Relaxed point defects in RuTeSe (P213)

Each is one defect in a periodic cell, named by the atoms that it adds and removes. Nearby atoms may have rearranged, and its site needn't be the most stable one. Unless it was free, the lattice is the bulk crystal's, which may come from another functional.

One Te vacancy (Ru24Se24Te23), relaxed in r2SCAN+rVV10:
71
Lattice="-6.1916 -6.1916 6.1916 -6.1916 6.1916 6.1916 6.1916 0 -24.7663" pbc="T T T"
Ru 3.054 -0.044 -21.623
Se 2.337 0.769 -19.33
Te 0.772 3.877 -19.341
Ru 0.036 0.048 -18.54
Se -0.703 -3.841 -17.79
Te 3.872 -0.752 -17.812
Te 2.313 2.328 -16.255
Se 0.753 -0.759 -16.242
Ru -0.108 -3.017 -15.46
Ru 3.027 -0.039 -15.468
Ru -0.048 3.148 -15.5
Ru -3.115 -0.043 -15.432
Te -0.78 -5.407 -14.688
Se -2.317 -2.348 -14.71
Te -0.759 0.777 -14.704
Se -2.356 3.861 -14.701
Se 2.345 0.753 -13.153
Te 0.763 -2.313 -13.138
Se -3.84 0.785 -13.085
Ru -3.024 3.116 -12.49
Ru -3.05 -3.127 -12.427
Ru 0.047 0.043 -12.341
Ru -6.141 0.052 -12.33
Se -0.754 -3.846 -11.612
Te -2.305 -0.773 -11.598
Se -0.765 2.339 -11.626
Se 0.771 -0.76 -10.039
Se -5.409 -0.699 -10.029
Ru -0.046 3.109 -9.353
Ru -0.045 -3.057 -9.32
Ru -3.076 -0.104 -9.209
Se -2.533 3.662 -8.727
Se -2.331 -2.319 -8.543
Te -0.75 0.758 -8.505
Te -5.423 -2.316 -6.951
Se -3.854 0.756 -6.954
Ru -3.056 -3.118 -6.239
Ru -3.085 3.032 -6.24
Ru -6.155 0.045 -6.144
Ru 0.047 0.035 -6.147
Te -2.323 -0.763 -5.417
Se -0.77 2.34 -5.448
Te -3.87 -3.871 -3.873
Te -3.867 2.319 -3.87
Se -5.446 -0.767 -3.845
Ru -3.133 -0.042 -3.052
Se -2.342 -2.346 -2.342
Te -6.988 0.745 -2.329
Te -0.768 0.769 -2.317
Se -2.342 3.85 -2.343
Te -5.449 -2.334 -0.793
Se -3.851 0.751 -0.754
Te -5.414 3.859 -0.764
Ru -3.063 -3.136 -0.036
Ru -6.16 0.031 0.031
Ru -3.047 3.058 -0.035
Te -8.522 -0.793 0.738
Te -2.323 -0.77 0.773
Se -6.946 2.338 0.752
Te -3.879 -3.875 2.325
Se -5.443 -0.757 2.334
Te -3.863 2.319 2.319
Se -5.43 5.436 2.351
Ru -6.235 -3.062 3.056
Ru -9.318 -0.043 3.123
Ru -6.223 3.134 3.061
Te -6.961 0.771 3.859
Te -5.415 -2.307 5.409
Se -10.036 0.753 5.434
Se -6.95 2.35 6.95
Te -8.513 -0.768 6.963
